Relaxed point defects in Zr6ON (R32)

Each is one defect in a periodic cell, named by the atoms that it adds and removes. Nearby atoms may have rearranged, and its site needn't be the most stable one. Unless it was free, the lattice is the bulk crystal's, which may come from another functional.

One interstitial H atom (HN8O8Zr48), relaxed in PBEsol with the lattice free:
65
Lattice="-5.5963 -9.6931 0 -5.5963 9.6931 0 0 -25.8483 -10.3588" pbc="T T T"
O -5.594 -32.31 -9.106
O -8.394 -27.465 -9.105
O -2.794 -27.465 -9.105
O -5.594 -22.615 -9.105
Zr -4.618 -24.184 -7.79
Zr -7.44 -22.678 -7.794
Zr -4.72 -20.989 -7.787
Zr -7.42 -19.341 -7.787
Zr -1.821 -19.338 -7.794
Zr -10.237 -17.832 -7.79
Zr -4.643 -17.828 -7.787
Zr -7.522 -16.142 -7.794
Zr -1.927 -16.142 -7.79
Zr -4.619 -14.491 -7.79
Zr -7.438 -12.985 -7.79
Zr -4.725 -11.296 -7.79
N -5.594 -19.386 -6.524
N -8.392 -14.543 -6.518
N -2.794 -14.538 -6.518
N -5.597 -9.692 -6.518
Zr -6.563 -20.938 -5.202
Zr -3.766 -19.449 -5.202
Zr -6.454 -17.772 -5.202
Zr -9.365 -16.089 -5.212
Zr -3.765 -16.081 -5.211
Zr -6.563 -14.613 -5.216
Zr -0.968 -14.607 -5.212
Zr -9.243 -12.93 -5.211
Zr -3.647 -12.919 -5.216
Zr -6.572 -11.24 -5.216
Zr -3.775 -9.761 -5.211
Zr -6.45 -8.076 -5.212
N -5.593 -16.152 -3.905
N -8.391 -11.311 -3.905
N -2.799 -11.309 -3.905
N -5.594 -6.462 -3.903
H -5.594 0 -3.852
Zr -4.726 -14.552 -2.627
Zr -7.439 -12.862 -2.627
Zr -4.618 -11.358 -2.627
Zr -7.52 -9.702 -2.629
Zr -1.943 -9.7 -2.63
Zr -10.224 -8.005 -2.63
Zr -4.647 -8.02 -2.629
Zr -7.417 -6.504 -2.629
Zr -1.825 -6.51 -2.629
Zr -4.719 -4.862 -2.629
Zr -7.438 -3.174 -2.629
Zr -4.616 -1.681 -2.63
O -5.594 -12.924 -1.313
O -8.394 -8.08 -1.314
O -2.793 -8.078 -1.314
O -5.595 -3.228 -1.314
Zr -6.548 -8.041 -0.03
Zr -3.749 -6.499 -0.03
Zr -6.485 -4.846 -0.03
Zr -9.345 -3.196 -0.03
Zr -3.748 -3.197 -0.028
Zr -0.951 -1.65 -0.03
Zr -6.547 -1.646 -0.028
Zr -9.286 0 -0.028
Zr -3.692 -0.002 -0.028
Zr -6.543 1.648 -0.028
Zr -3.749 3.197 -0.028
Zr -6.487 4.847 -0.03
